Relaxed structures: P63/mmc ScAl3C3(0001) on Fd-3m ZnFe2O4(111)

6 cells of ScAl3C3(0001) on 2 of ZnFe2O4(111), with [01-10] along [1-10]; the film is strained by +2.9% and +2.3% in the plane and −1.0% along its normal. The learned potential PET-MAD placed the film on the substrate, for up to three pairs of terminations. DFT then relaxed up to 6 Å on each side of the interface, with the rest of the substrate held and the rest of the film rigid, and the same atoms of each slab alone.

The interface (54 Al, 54 C, 40 Fe, 80 O, 18 Sc and 20 Zn atoms), relaxed in r2SCAN+rVV10:
266
Lattice="5.9218 0 0 0 10.3153 0 0 0 64" pbc="T T F"
O 3.689 1.319 7.062
Fe 4.37 2.415 8.276
Zn 3.238 10.259 8.275
Zn 1.456 4.38 9.102
O 5.764 3.353 9.205
O 3.119 3.445 9.353
O 1.508 6.214 9.444
O 2.797 8.77 9.364
O 4.545 6.098 9.511
O 1.605 0.912 9.603
O 4.476 1.043 9.619
Fe 3.05 7.052 10.22
Fe 0.076 1.738 10.534
Fe 4.412 4.43 10.51
Fe 0.087 6.781 10.564
Fe 3.021 1.814 10.671
Fe 1.712 9.608 10.663
O 1.432 7.886 11.46
O 4.504 2.749 11.556
O 4.484 7.673 11.594
O 0.226 0.148 11.712
O 1.498 2.542 11.683
O 3.111 5.348 11.662
O 5.806 5.266 11.718
O 2.918 0.214 11.842
Zn 1.544 4.413 12.34
Zn 4.542 9.5 12.302
Fe 4.403 6.14 12.899
Fe 1.487 0.986 12.981
Zn 4.449 2.721 13.523
Zn 1.475 7.86 13.486
O 0.118 1.772 14.178
O 2.842 1.772 14.178
O 4.441 4.566 14.172
O 3.079 6.929 14.178
O 5.803 6.929 14.178
O 1.481 9.723 14.172
O 1.481 4.419 14.275
O 4.441 9.576 14.275
Fe 0 0.116 15.339
Fe 2.961 0.116 15.339
Fe 1.481 2.695 15.339
Fe 0 5.274 15.339
Fe 2.961 5.274 15.339
Fe 4.441 7.853 15.339
O 1.481 0.972 16.402
O 4.441 6.129 16.402
O 4.441 0.825 16.505
O 0.118 3.619 16.499
O 2.842 3.619 16.499
O 1.481 5.982 16.505
O 3.079 8.776 16.499
O 5.803 8.776 16.499
Zn 4.441 2.681 17.157
Zn 1.481 7.838 17.157
Fe 1.481 4.395 17.763
Fe 4.441 9.553 17.763
Zn 1.481 0.952 18.369
Zn 4.441 6.109 18.369
O 3.079 0.014 19.027
O 5.803 0.014 19.027
O 1.481 2.808 19.021
O 0.118 5.171 19.027
O 2.842 5.171 19.027
O 4.441 7.965 19.021
O 4.441 2.661 19.124
O 1.481 7.818 19.124
Fe 4.441 0.937 20.187
Fe 0 3.516 20.187
Fe 2.961 3.516 20.187
Fe 1.481 6.095 20.187
Fe 0 8.674 20.187
Fe 2.961 8.674 20.187
O 3.079 1.861 21.348
O 5.803 1.861 21.348
O 1.481 4.371 21.251
O 0.118 7.018 21.348
O 2.842 7.018 21.348
O 4.441 9.529 21.251
O 4.441 4.224 21.354
O 1.481 9.382 21.354
Zn 1.481 0.923 22.006
Zn 4.441 6.08 22.006
Fe 4.441 2.637 22.612
Fe 1.481 7.795 22.612
Zn 1.481 4.351 23.218
Zn 4.441 9.509 23.218
O 4.441 1.05 23.869
O 3.079 3.413 23.876
O 5.803 3.413 23.876
O 1.481 6.207 23.869
O 0.118 8.571 23.876
O 2.842 8.571 23.876
O 1.481 0.903 23.973
O 4.441 6.06 23.973
Fe 0 1.758 25.036
Fe 2.961 1.758 25.036
Fe 4.441 4.337 25.036
Fe 0 6.916 25.036
Fe 2.961 6.916 25.036
Fe 1.481 9.494 25.036
O 4.441 2.613 26.1
O 1.481 7.771 26.1
O 0.118 0.103 26.197
O 2.842 0.103 26.197
O 1.481 2.466 26.203
O 3.079 5.26 26.197
O 5.803 5.26 26.197
O 4.441 7.624 26.203
Zn 1.483 4.33 26.81
Zn 4.439 9.482 26.837
Fe 1.455 0.875 27.448
Fe 4.442 6.035 27.447
Zn 4.528 2.673 28.044
Zn 1.57 7.81 28.037
O 2.894 1.731 28.644
O 0.13 1.628 28.713
O 4.462 4.506 28.711
O 5.912 6.84 28.681
O 3.139 6.913 28.747
O 1.51 4.353 28.778
O 1.536 9.618 28.782
O 4.437 9.48 28.863
Fe 3.023 0.2 29.742
Fe 1.528 2.648 29.79
Fe 4.674 7.795 29.753
Fe 0.018 5.179 29.868
Fe 2.912 5.284 29.854
Fe 0.058 0.031 29.985
O 0.143 3.413 30.897
O 4.425 6.191 30.897
O 1.548 0.929 30.961
O 2.964 3.592 30.986
O 4.359 0.808 31.09
O 1.399 5.888 31.117
O 5.697 8.736 31.215
Sc 4.496 2.707 31.92
Fe 1.555 4.218 32.347
Zn 1.084 7.508 32.319
Sc 4.43 9.86 32.699
Zn 1.404 1.169 32.884
Sc 4.284 6.293 32.889
O 5.411 4.371 32.979
C 5.293 1.272 33.92
C 2.21 3.009 33.938
C 2.273 6.486 33.935
C 2.408 9.947 34.026
C 5.232 8.136 34.074
C 5.11 4.858 34.363
Al 3.334 1.385 34.661
Al 0.288 2.97 34.681
Al 3.072 4.682 34.722
Al 3.181 8.187 34.674
Al 0.432 9.827 34.677
Al 0.416 6.52 34.755
Al 5.247 4.712 36.561
Al 5.242 8.167 36.626
C 3.304 1.323 36.682
C 0.32 2.987 36.7
C 3.24 4.736 36.707
C 0.322 6.45 36.725
C 3.264 8.18 36.693
C 0.335 9.883 36.681
Al 2.32 9.918 36.684
Al 5.276 1.276 36.75
Al 2.281 3.007 36.81
Al 2.293 6.466 36.842
Al 3.278 1.296 38.696
Al 0.317 3.015 38.696
Al 3.278 4.734 38.696
Al 0.317 6.454 38.696
Al 3.278 8.173 38.696
Al 0.317 9.892 38.696
C 5.254 1.297 39.386
C 2.293 3.016 39.386
C 5.254 4.735 39.386
C 2.293 6.454 39.386
C 5.254 8.174 39.386
C 2.293 9.893 39.386
Sc 1.302 1.296 40.835
Sc 4.263 3.015 40.835
Sc 1.302 4.735 40.835
Sc 4.263 6.454 40.835
Sc 1.302 8.173 40.835
Sc 4.263 9.892 40.835
C 3.273 1.296 42.287
C 0.312 3.015 42.287
C 3.273 4.735 42.287
C 0.312 6.454 42.287
C 3.273 8.173 42.287
C 0.312 9.892 42.287
Al 5.249 1.296 42.973
Al 2.288 3.015 42.973
Al 5.249 4.734 42.973
Al 2.288 6.454 42.973
Al 5.249 8.173 42.973
Al 2.288 9.892 42.973
Al 3.269 1.295 44.965
C 5.248 1.295 44.967
Al 0.308 3.014 44.965
C 2.288 3.015 44.967
Al 3.269 4.734 44.965
C 5.248 4.734 44.967
Al 0.308 6.453 44.965
C 2.288 6.453 44.967
Al 3.269 8.172 44.965
C 5.248 8.172 44.967
Al 0.308 9.891 44.965
C 2.288 9.892 44.967
Al 5.249 1.296 46.96
Al 2.288 3.015 46.96
Al 5.249 4.734 46.96
Al 2.288 6.453 46.96
Al 5.249 8.173 46.96
Al 2.288 9.892 46.96
C 3.272 1.295 47.648
C 0.311 3.014 47.648
C 3.272 4.733 47.648
C 0.311 6.453 47.648
C 3.272 8.172 47.648
C 0.311 9.891 47.648
Sc 1.303 1.296 49.1
Sc 4.264 3.015 49.1
Sc 1.303 4.735 49.1
Sc 4.264 6.454 49.1
Sc 1.303 8.173 49.1
Sc 4.264 9.892 49.1
C 5.253 1.296 50.552
C 2.293 3.015 50.552
C 5.253 4.734 50.552
C 2.293 6.454 50.552
C 5.253 8.173 50.552
C 2.293 9.892 50.552
Al 3.279 1.298 51.239
Al 0.318 3.017 51.239
Al 3.279 4.736 51.239
Al 0.318 6.455 51.239
Al 3.279 8.175 51.239
Al 0.318 9.894 51.239
Al 5.255 1.296 53.233
C 0.321 3.014 53.192
Al 5.255 4.734 53.233
C 0.321 6.453 53.192
Al 5.255 8.173 53.233
C 0.321 9.891 53.192
C 3.276 1.294 53.288
Al 2.299 3.014 53.286
C 3.276 4.733 53.288
Al 2.299 6.453 53.286
C 3.276 8.171 53.288
Al 2.299 9.891 53.286
Al 0.184 3.016 55.144
Al 0.184 6.455 55.144
Al 0.184 9.893 55.144
Al 3.404 1.293 55.373
Al 3.404 4.731 55.373
Al 3.404 8.17 55.373
C 5.364 1.297 55.757
C 5.364 4.736 55.757
C 5.364 8.174 55.757
C 2.166 3.016 55.977
C 2.166 6.455 55.977
C 2.166 9.893 55.977
Sc 1.167 1.299 56.989
Sc 1.167 4.738 56.989
Sc 1.167 8.176 56.989

The strained slab of P63/mmc ScAl3C3(0001) alone (54 Al, 54 C and 18 Sc atoms), relaxed in r2SCAN+rVV10:
126
Lattice="5.9218 0 0 0 10.3153 0 0 0 38.4" pbc="T T F"
Sc 4.161 3.046 7.188
Sc 4.162 6.484 7.188
Sc 4.162 9.922 7.188
C 5.153 1.327 8.148
C 5.153 4.765 8.148
C 5.153 8.203 8.149
C 2.398 3.046 8.386
C 2.398 6.484 8.382
C 2.398 9.922 8.383
Al 0.453 3.046 8.81
Al 0.454 6.484 8.81
Al 0.454 9.923 8.81
Al 3.151 1.326 9.01
Al 3.151 4.766 9.01
Al 3.15 8.203 9.009
Al 5.259 1.326 10.926
C 0.32 3.046 10.883
Al 2.304 3.046 10.933
Al 5.259 4.765 10.926
C 0.32 6.484 10.883
Al 2.304 6.484 10.937
Al 5.259 8.203 10.925
C 0.32 9.923 10.883
Al 2.304 9.923 10.936
C 3.287 1.326 10.975
C 3.287 4.765 10.975
C 3.287 8.203 10.975
Al 3.286 1.326 12.929
Al 0.325 3.046 12.929
Al 3.286 4.765 12.929
Al 0.325 6.484 12.929
Al 3.286 8.203 12.929
Al 0.325 9.922 12.929
C 5.261 1.327 13.619
C 2.301 3.046 13.619
C 5.261 4.766 13.619
C 2.301 6.485 13.619
C 5.261 8.204 13.619
C 2.301 9.923 13.619
Sc 1.31 1.327 15.069
Sc 4.271 3.046 15.069
Sc 1.31 4.765 15.069
Sc 4.271 6.484 15.069
Sc 1.31 8.204 15.069
Sc 4.271 9.923 15.069
C 3.28 1.327 16.52
C 0.319 3.046 16.52
C 3.28 4.765 16.52
C 0.319 6.484 16.52
C 3.28 8.204 16.52
C 0.319 9.923 16.52
Al 5.257 1.326 17.207
Al 2.296 3.046 17.207
Al 5.257 4.765 17.207
Al 2.296 6.484 17.207
Al 5.257 8.203 17.207
Al 2.296 9.922 17.207
Al 3.277 1.326 19.198
C 5.256 1.326 19.2
Al 0.316 3.045 19.198
C 2.295 3.045 19.2
Al 3.277 4.764 19.198
C 5.256 4.764 19.2
Al 0.316 6.483 19.198
C 2.295 6.483 19.2
Al 3.277 8.202 19.198
C 5.256 8.203 19.2
Al 0.316 9.922 19.198
C 2.295 9.922 19.2
Al 5.257 1.326 21.193
Al 2.296 3.045 21.193
Al 5.257 4.764 21.193
Al 2.296 6.484 21.193
Al 5.257 8.203 21.193
Al 2.296 9.922 21.193
C 3.279 1.325 21.882
C 0.319 3.045 21.882
C 3.279 4.764 21.882
C 0.319 6.483 21.882
C 3.279 8.202 21.882
C 0.319 9.921 21.882
Sc 1.311 1.327 23.333
Sc 4.272 3.046 23.333
Sc 1.311 4.765 23.333
Sc 4.272 6.484 23.333
Sc 1.311 8.204 23.333
Sc 4.272 9.923 23.333
C 5.261 1.326 24.786
C 2.3 3.046 24.786
C 5.261 4.765 24.786
C 2.3 6.484 24.786
C 5.261 8.203 24.786
C 2.3 9.922 24.786
Al 3.286 1.328 25.472
Al 0.325 3.047 25.472
Al 3.286 4.767 25.472
Al 0.325 6.486 25.472
Al 3.286 8.205 25.472
Al 0.325 9.924 25.472
C 0.329 3.045 27.425
C 0.329 6.483 27.425
C 0.329 9.922 27.425
C 3.283 1.325 27.521
Al 5.262 1.326 27.467
Al 2.306 3.045 27.52
C 3.283 4.763 27.521
Al 5.262 4.765 27.467
Al 2.306 6.483 27.52
C 3.283 8.202 27.521
Al 5.262 8.203 27.467
Al 2.306 9.921 27.52
Al 0.192 3.047 29.377
Al 0.192 6.485 29.377
Al 0.192 9.924 29.377
Al 3.412 1.323 29.606
Al 3.412 4.762 29.606
Al 3.412 8.2 29.606
C 5.372 1.328 29.99
C 5.372 4.766 29.99
C 5.372 8.205 29.99
C 2.174 3.047 30.21
C 2.174 6.485 30.21
C 2.174 9.923 30.21
Sc 1.175 1.33 31.223
Sc 1.175 4.768 31.223
Sc 1.175 8.207 31.223

The interface (54 Al, 54 C, 40 Fe, 80 O, 18 Sc and 20 Zn atoms), relaxed in r2SCAN+rVV10:
266
Lattice="5.9218 0 0 0 10.3153 0 0 0 64" pbc="T T F"
O 5.858 2.534 7.122
Zn 1.372 2.808 8.265
Fe 4.611 2.7 8.367
O 3.014 3.299 9.084
Zn 4.47 9.578 9.327
O 4.45 1.149 9.57
O 2.882 8.653 9.631
O 1.448 1.104 9.669
O 5.766 3.525 9.682
O 0.129 8.658 9.653
O 4.49 6.232 9.783
Fe 1.503 9.643 10.488
Fe 2.929 1.883 10.661
Fe 4.568 4.561 10.728
Fe 5.912 1.889 10.78
Fe 3.103 7.157 10.757
Fe 5.837 7.179 10.79
O 4.347 2.789 11.692
O 1.515 7.755 11.668
O 2.805 0.235 11.81
O 3.117 5.398 11.797
O 0.134 0.252 11.852
O 1.49 2.591 11.869
O 5.842 5.449 11.893
O 4.451 7.786 11.998
Zn 1.525 4.462 12.471
Zn 4.428 9.7 12.511
Fe 1.492 0.981 13.087
Fe 4.447 6.15 13.135
Zn 4.433 2.709 13.683
Zn 1.48 7.861 13.666
O 0.118 1.772 14.346
O 2.842 1.772 14.346
O 4.441 4.566 14.34
O 3.079 6.929 14.346
O 5.803 6.929 14.346
O 1.481 9.723 14.34
O 1.481 4.419 14.444
O 4.441 9.576 14.444
Fe 0 0.116 15.507
Fe 2.961 0.116 15.507
Fe 1.481 2.695 15.507
Fe 0 5.274 15.507
Fe 2.961 5.274 15.507
Fe 4.441 7.853 15.507
O 1.481 0.972 16.571
O 4.441 6.129 16.571
O 4.441 0.825 16.674
O 0.118 3.619 16.668
O 2.842 3.619 16.668
O 1.481 5.982 16.674
O 3.079 8.776 16.668
O 5.803 8.776 16.668
Zn 4.441 2.681 17.325
Zn 1.481 7.838 17.325
Fe 1.481 4.395 17.931
Fe 4.441 9.553 17.931
Zn 1.481 0.952 18.538
Zn 4.441 6.109 18.538
O 3.079 0.014 19.195
O 5.803 0.014 19.195
O 1.481 2.808 19.189
O 0.118 5.171 19.195
O 2.842 5.171 19.195
O 4.441 7.965 19.189
O 4.441 2.661 19.292
O 1.481 7.818 19.292
Fe 4.441 0.937 20.356
Fe 0 3.516 20.356
Fe 2.961 3.516 20.356
Fe 1.481 6.095 20.356
Fe 0 8.674 20.356
Fe 2.961 8.674 20.356
O 1.481 4.371 21.419
O 4.441 9.529 21.419
O 3.079 1.861 21.517
O 5.803 1.861 21.517
O 4.441 4.224 21.523
O 0.118 7.018 21.517
O 2.842 7.018 21.517
O 1.481 9.382 21.523
Zn 1.481 0.923 22.174
Zn 4.441 6.08 22.174
Fe 4.441 2.637 22.78
Fe 1.481 7.795 22.78
Zn 1.481 4.351 23.386
Zn 4.441 9.509 23.386
O 4.441 1.05 24.038
O 3.079 3.413 24.044
O 5.803 3.413 24.044
O 1.481 6.207 24.038
O 0.118 8.571 24.044
O 2.842 8.571 24.044
O 1.481 0.903 24.141
O 4.441 6.06 24.141
Fe 0 1.758 25.205
Fe 2.961 1.758 25.205
Fe 4.441 4.337 25.205
Fe 0 6.916 25.205
Fe 2.961 6.916 25.205
Fe 1.481 9.494 25.205
O 4.441 2.613 26.268
O 1.481 7.771 26.268
O 0.118 0.103 26.365
O 2.842 0.103 26.365
O 1.481 2.466 26.371
O 3.079 5.26 26.365
O 5.803 5.26 26.365
O 4.441 7.624 26.371
Zn 1.484 4.327 26.991
Zn 4.439 9.47 27.014
Fe 1.458 0.891 27.637
Fe 4.432 6.036 27.627
Zn 4.485 2.575 28.247
Zn 1.52 7.757 28.237
O 4.445 4.43 28.813
O 2.82 1.699 28.903
O 1.499 4.324 28.928
O 3.103 6.826 28.902
O 5.834 6.829 28.858
O 1.553 9.608 28.922
O 0.153 1.621 28.993
O 4.454 9.435 29
Fe 3.034 0.123 29.938
Fe 0.037 5.105 29.925
Fe 2.939 5.116 30.035
Fe 4.51 7.785 29.992
Fe 0.112 10.309 30.126
Fe 1.497 2.558 30.195
O 4.498 5.947 30.961
O 4.319 0.837 31.193
O 0.083 3.501 31.215
O 2.908 3.494 31.154
O 1.437 5.864 31.18
O 0.019 8.732 31.289
O 3.354 8.31 31.546
Zn 1.553 7.696 32.064
Sc 4.419 2.676 32.192
Zn 1.36 0.836 32.567
Fe 1.088 4.678 32.692
Sc 4.435 9.721 32.664
Sc 4.318 6.642 32.787
O 1.562 2.879 33.438
C 5.373 1.151 33.938
C 5.406 4.817 33.966
C 2.424 6.452 33.983
C 2.426 9.946 34.021
C 2.811 2.995 34.216
C 5.285 8.148 34.234
Al 0.169 2.918 34.63
Al 3.495 1.176 34.707
Al 3.475 4.806 34.673
Al 0.528 6.495 34.683
Al 3.222 8.217 34.735
Al 0.509 9.854 34.691
Al 2.479 3.011 36.435
Al 5.353 8.16 36.482
C 0.468 2.997 36.617
C 3.453 1.278 36.715
Al 5.424 4.741 36.706
C 3.451 4.75 36.693
C 0.468 6.449 36.696
C 3.37 8.18 36.715
C 0.459 9.871 36.707
Al 5.419 1.26 36.76
Al 2.437 6.444 36.761
Al 2.423 9.91 36.773
Al 3.427 1.29 38.687
Al 0.466 3.009 38.687
Al 3.427 4.728 38.687
Al 0.466 6.447 38.687
Al 3.427 8.167 38.687
Al 0.466 9.886 38.687
C 5.403 1.291 39.376
C 2.442 3.01 39.376
C 5.403 4.729 39.376
C 2.442 6.448 39.376
C 5.403 8.168 39.376
C 2.442 9.887 39.376
Sc 1.451 1.29 40.826
Sc 4.412 3.009 40.826
Sc 1.451 4.729 40.826
Sc 4.412 6.448 40.826
Sc 1.451 8.167 40.826
Sc 4.412 9.886 40.826
C 3.422 1.29 42.277
C 0.461 3.009 42.277
C 3.422 4.729 42.277
C 0.461 6.448 42.277
C 3.422 8.167 42.277
C 0.461 9.886 42.277
Al 5.398 1.29 42.964
Al 2.437 3.009 42.964
Al 5.398 4.728 42.964
Al 2.437 6.448 42.964
Al 5.398 8.167 42.964
Al 2.437 9.886 42.964
Al 3.418 1.289 44.955
C 5.397 1.289 44.957
Al 0.457 3.008 44.955
C 2.436 3.009 44.957
Al 3.418 4.728 44.955
C 5.397 4.728 44.957
Al 0.457 6.447 44.955
C 2.436 6.447 44.957
Al 3.418 8.166 44.955
C 5.397 8.166 44.957
Al 0.457 9.885 44.955
C 2.436 9.885 44.957
Al 5.398 1.29 46.95
Al 2.437 3.009 46.95
Al 5.398 4.728 46.95
Al 2.437 6.447 46.95
Al 5.398 8.166 46.95
Al 2.437 9.886 46.95
C 3.421 1.289 47.639
C 0.46 3.008 47.639
C 3.421 4.727 47.639
C 0.46 6.446 47.639
C 3.421 8.166 47.639
C 0.46 9.885 47.639
Sc 1.452 1.29 49.09
Sc 4.413 3.009 49.09
Sc 1.452 4.729 49.09
Sc 4.413 6.448 49.09
Sc 1.452 8.167 49.09
Sc 4.413 9.886 49.09
C 5.402 1.29 50.543
C 2.441 3.009 50.543
C 5.402 4.728 50.543
C 2.441 6.448 50.543
C 5.402 8.167 50.543
C 2.441 9.886 50.543
Al 3.427 1.292 51.229
Al 0.467 3.011 51.229
Al 3.427 4.73 51.229
Al 0.467 6.449 51.229
Al 3.427 8.168 51.229
Al 0.467 9.888 51.229
Al 5.404 1.29 53.224
C 0.47 3.008 53.182
Al 5.404 4.728 53.224
C 0.47 6.447 53.182
Al 5.404 8.167 53.224
C 0.47 9.885 53.182
C 3.425 1.288 53.278
Al 2.448 3.008 53.277
C 3.425 4.727 53.278
Al 2.448 6.446 53.277
C 3.425 8.165 53.278
Al 2.448 9.885 53.277
Al 0.333 3.01 55.134
Al 0.333 6.449 55.134
Al 0.333 9.887 55.134
Al 3.553 1.287 55.363
Al 3.553 4.725 55.363
Al 3.553 8.164 55.363
C 5.513 1.291 55.747
C 5.513 4.73 55.747
C 5.513 8.168 55.747
C 2.315 3.01 55.967
C 2.315 6.449 55.967
C 2.315 9.887 55.967
Sc 1.316 1.293 56.98
Sc 1.316 4.732 56.98
Sc 1.316 8.17 56.98

The interface (54 Al, 54 C, 40 Fe, 80 O, 18 Sc and 20 Zn atoms), relaxed in r2SCAN+rVV10:
266
Lattice="5.9218 0 0 0 10.3153 0 0 0 64" pbc="T T F"
O 3.695 1.313 7.023
Fe 4.369 2.414 8.236
Zn 3.246 10.254 8.234
Zn 1.454 4.381 9.061
O 5.763 3.353 9.165
O 3.117 3.445 9.31
O 2.798 8.769 9.325
O 1.508 6.215 9.405
O 4.543 6.099 9.472
O 1.605 0.913 9.563
O 4.477 1.044 9.581
Fe 3.049 7.051 10.184
Fe 0.076 1.739 10.495
Fe 4.413 4.429 10.469
Fe 0.086 6.782 10.525
Fe 3.021 1.814 10.631
Fe 1.712 9.609 10.623
O 1.431 7.887 11.421
O 4.504 2.75 11.517
O 1.498 2.542 11.643
O 3.111 5.349 11.621
O 4.484 7.673 11.555
O 0.226 0.149 11.672
O 5.806 5.266 11.678
O 2.918 0.214 11.803
Zn 1.544 4.413 12.3
Zn 4.542 9.501 12.263
Fe 1.487 0.986 12.941
Fe 4.403 6.14 12.86
Zn 1.475 7.861 13.446
Zn 4.449 2.72 13.484
O 0.118 1.772 14.139
O 2.842 1.772 14.139
O 4.441 4.566 14.133
O 3.079 6.929 14.139
O 5.803 6.929 14.139
O 1.481 9.723 14.133
O 1.481 4.419 14.236
O 4.441 9.576 14.236
Fe 0 0.116 15.3
Fe 2.961 0.116 15.3
Fe 1.481 2.695 15.3
Fe 0 5.274 15.3
Fe 2.961 5.274 15.3
Fe 4.441 7.853 15.3
O 1.481 0.972 16.363
O 4.441 6.129 16.363
O 4.441 0.825 16.466
O 0.118 3.619 16.46
O 2.842 3.619 16.46
O 1.481 5.982 16.466
O 3.079 8.776 16.46
O 5.803 8.776 16.46
Zn 4.441 2.681 17.118
Zn 1.481 7.838 17.118
Fe 1.481 4.395 17.724
Fe 4.441 9.553 17.724
Zn 1.481 0.952 18.33
Zn 4.441 6.109 18.33
O 3.079 0.014 18.988
O 5.803 0.014 18.988
O 1.481 2.808 18.982
O 0.118 5.171 18.988
O 2.842 5.171 18.988
O 4.441 7.965 18.982
O 4.441 2.661 19.085
O 1.481 7.818 19.085
Fe 4.441 0.937 20.148
Fe 0 3.516 20.148
Fe 2.961 3.516 20.148
Fe 1.481 6.095 20.148
Fe 0 8.674 20.148
Fe 2.961 8.674 20.148
O 1.481 4.371 21.212
O 4.441 9.529 21.212
O 3.079 1.861 21.309
O 5.803 1.861 21.309
O 4.441 4.224 21.315
O 0.118 7.018 21.309
O 2.842 7.018 21.309
O 1.481 9.382 21.315
Zn 1.481 0.923 21.967
Zn 4.441 6.08 21.967
Fe 4.441 2.637 22.573
Fe 1.481 7.795 22.573
Zn 1.481 4.351 23.179
Zn 4.441 9.509 23.179
O 4.441 1.05 23.83
O 3.079 3.413 23.836
O 5.803 3.413 23.836
O 1.481 6.207 23.83
O 0.118 8.571 23.836
O 2.842 8.571 23.836
O 1.481 0.903 23.933
O 4.441 6.06 23.933
Fe 0 1.758 24.997
Fe 2.961 1.758 24.997
Fe 4.441 4.337 24.997
Fe 0 6.916 24.997
Fe 2.961 6.916 24.997
Fe 1.481 9.494 24.997
O 4.441 2.613 26.061
O 1.481 7.771 26.061
O 0.118 0.103 26.158
O 2.842 0.103 26.158
O 1.481 2.466 26.164
O 3.079 5.26 26.158
O 5.803 5.26 26.158
O 4.441 7.624 26.164
Zn 4.435 9.478 26.736
Zn 1.485 4.331 26.822
Fe 1.469 0.899 27.41
Fe 4.44 5.969 27.425
Zn 4.481 2.701 27.958
Zn 1.619 7.76 28.005
O 5.899 6.848 28.642
O 0.094 1.676 28.685
O 2.862 1.737 28.715
O 4.33 9.456 28.716
O 1.517 9.601 28.674
O 1.571 4.369 28.776
O 4.482 4.507 28.763
O 3.15 6.839 28.821
Fe 4.589 7.797 29.624
Fe 5.899 10.23 29.742
Fe 2.924 0.131 29.806
Fe 1.462 2.663 29.885
Fe 0.217 5.341 29.857
Fe 2.996 5.187 30.023
Zn 4.38 2.558 30.616
O 0.067 3.602 30.822
O 4.415 0.664 30.921
O 1.35 0.854 30.965
O 2.79 3.493 31.046
O 5.595 8.682 30.962
O 1.607 6.032 31.095
O 4.661 5.982 31.327
Sc 5.822 0.772 32.472
Sc 5.429 4.449 32.598
Sc 5.45 7.629 32.633
O 4.649 2.52 32.713
Zn 2.495 6.34 32.783
Fe 2.766 2.556 33.253
C 0.94 2.571 33.988
C 3.564 7.689 33.995
C 0.471 9.459 34.045
C 0.551 6.039 34.058
C 3.591 4.326 34.267
C 3.521 0.942 34.356
Al 4.426 9.45 34.633
Al 1.585 0.722 34.744
Al 4.764 2.555 34.679
Al 1.611 4.401 34.727
Al 1.599 7.856 34.665
Al 4.5 6.072 34.777
Al 3.541 0.918 36.568
Al 3.575 4.302 36.566
C 1.545 0.865 36.739
C 4.596 2.609 36.714
C 1.58 4.33 36.724
Al 0.594 6.057 36.676
C 4.537 6.053 36.742
C 1.564 7.775 36.701
Al 0.531 9.469 36.665
C 4.487 9.475 36.695
Al 0.632 2.602 36.826
Al 3.532 7.761 36.763
Al 1.575 0.886 38.713
Al 4.535 2.605 38.713
Al 1.575 4.324 38.713
Al 4.535 6.044 38.713
Al 1.575 7.763 38.713
Al 4.535 9.482 38.713
C 3.55 0.887 39.403
C 0.589 2.606 39.403
C 3.55 4.325 39.403
C 0.589 6.045 39.403
C 3.55 7.764 39.403
C 0.589 9.483 39.403
Sc 5.521 0.886 40.852
Sc 2.56 2.606 40.852
Sc 5.521 4.325 40.852
Sc 2.56 6.044 40.852
Sc 5.521 7.763 40.852
Sc 2.56 9.482 40.852
C 1.569 0.886 42.304
C 4.53 2.606 42.304
C 1.569 4.325 42.304
C 4.53 6.044 42.304
C 1.569 7.763 42.304
C 4.53 9.482 42.304
Al 3.545 0.886 42.991
Al 0.584 2.605 42.991
Al 3.545 4.325 42.991
Al 0.584 6.044 42.991
Al 3.545 7.763 42.991
Al 0.584 9.482 42.991
Al 1.565 0.885 44.982
C 3.545 0.885 44.984
C 0.584 2.605 44.984
Al 4.526 2.604 44.982
Al 1.565 4.324 44.982
C 3.545 4.324 44.984
C 0.584 6.043 44.984
Al 4.526 6.043 44.982
Al 1.565 7.762 44.982
C 3.545 7.762 44.984
C 0.584 9.482 44.984
Al 4.526 9.481 44.982
Al 3.545 0.886 46.977
Al 0.584 2.605 46.977
Al 3.545 4.324 46.977
Al 0.584 6.043 46.977
Al 3.545 7.763 46.977
Al 0.584 9.482 46.977
C 1.568 0.885 47.666
C 4.529 2.604 47.666
C 1.568 4.323 47.666
C 4.529 6.043 47.666
C 1.568 7.762 47.666
C 4.529 9.481 47.666
Sc 5.521 0.886 49.117
Sc 2.561 2.606 49.117
Sc 5.521 4.325 49.117
Sc 2.561 6.044 49.117
Sc 5.521 7.763 49.117
Sc 2.561 9.482 49.117
C 3.55 0.886 50.569
C 0.589 2.605 50.569
C 3.55 4.325 50.569
C 0.589 6.044 50.569
C 3.55 7.763 50.569
C 0.589 9.482 50.569
Al 1.575 0.888 51.256
Al 4.536 2.607 51.256
Al 1.575 4.326 51.256
Al 4.536 6.045 51.256
Al 1.575 7.765 51.256
Al 4.536 9.484 51.256
C 1.579 0.885 53.209
C 1.579 4.324 53.209
C 1.579 7.762 53.209
Al 3.556 0.885 53.304
Al 0.59 2.605 53.251
C 4.533 2.604 53.305
Al 3.556 4.323 53.304
Al 0.59 6.044 53.251
C 4.533 6.042 53.305
Al 3.556 7.762 53.304
Al 0.59 9.482 53.251
C 4.533 9.481 53.305
Al 1.441 0.887 55.161
Al 1.441 4.326 55.161
Al 1.441 7.764 55.161
Al 4.662 2.602 55.39
Al 4.662 6.041 55.39
Al 4.662 9.479 55.39
C 0.7 2.607 55.774
C 0.7 6.045 55.774
C 0.7 9.484 55.774
C 3.423 0.887 55.994
C 3.423 4.325 55.994
C 3.423 7.764 55.994
Sc 2.424 2.609 57.007
Sc 2.424 6.047 57.007
Sc 2.424 9.486 57.007
